Relaxed crystal structures

KHf2TaN4 (P63mc), relaxed in r2SCAN:
{"group": "P6_3mc", "cell": {"a": 3.178, "c": 23.411}, "sites": [["K", "2b", "1/3", "2/3", 0], ["Ta", "2b", "1/3", "2/3", 0.6331], ["Hf", "2b", "1/3", "2/3", 0.243], ["Hf", "2a", 0, 0, 0.3634], ["N", "2a", 0, 0, 0.085], ["N", "2a", 0, 0, 0.1931], ["N", "2b", "1/3", "2/3", 0.8006], ["N", "2b", "1/3", "2/3", 0.4049]]}

Hf3N2Te (P63/mmc), relaxed in r2SCAN:
{"group": "P6_3/mmc", "cell": {"a": 3.328, "c": 18.714}, "sites": [["Hf", "2a", 0, 0, 0], ["Hf", "4f", "1/3", "2/3", 0.1346], ["Te", "2b", 0, 0, 0.25], ["N", "4f", "1/3", "2/3", 0.5658]]}

BaHf3N4 (R-3m), relaxed in r2SCAN:
{"group": "R-3m", "cell": {"a": 3.269, "c": 35.015}, "sites": [["Ba", "3a", 0, 0, 0], ["Hf", "3b", 0, 0, 0.5], ["Hf", "6c", 0, 0, 0.2429], ["N", "6c", 0, 0, 0.1299], ["N", "6c", 0, 0, 0.3938]]}

Ba2Hf6N9 (P-1), no spin, relaxed in r2SCAN:
{"group": "P-1", "cell": {"a": 9.701, "b": 9.714, "c": 5.642, "alpha": 89.98, "beta": 106.43, "gamma": 80.49}, "sites": [["Ba", "2i", 0.0002, 0.0979, 0.2499], ["Ba", "2i", 0.0002, 0.3163, 0.7495], ["Hf", "2i", 0.3451, 0.0262, 0.7627], ["Hf", "2i", 0.3496, 0.3588, 0.7555], ["Hf", "2i", 0.3457, 0.6914, 0.76], ["Hf", "2i", 0.3482, 0.192, 0.2615], ["Hf", "2i", 0.3482, 0.5228, 0.2551], ["Hf", "2i", 0.3439, 0.8588, 0.2616], ["N", "2i", 0.2308, 0.0464, 0.0367], ["N", "2i", 0.2459, 0.3745, 0.0399], ["N", "2i", 0.2368, 0.7097, 0.0412], ["N", "2i", 0.2381, 0.21, 0.5407], ["N", "2i", 0.245, 0.5415, 0.5402], ["N", "2i", 0.2301, 0.8766, 0.5369], ["N", "1f", 0.5, 0, 0.5], ["N", "1e", 0.5, 0.5, 0], ["N", "2i", 0.5017, 0.3305, 0.5013], ["N", "2i", 0.5026, 0.1642, 0.0014]]}
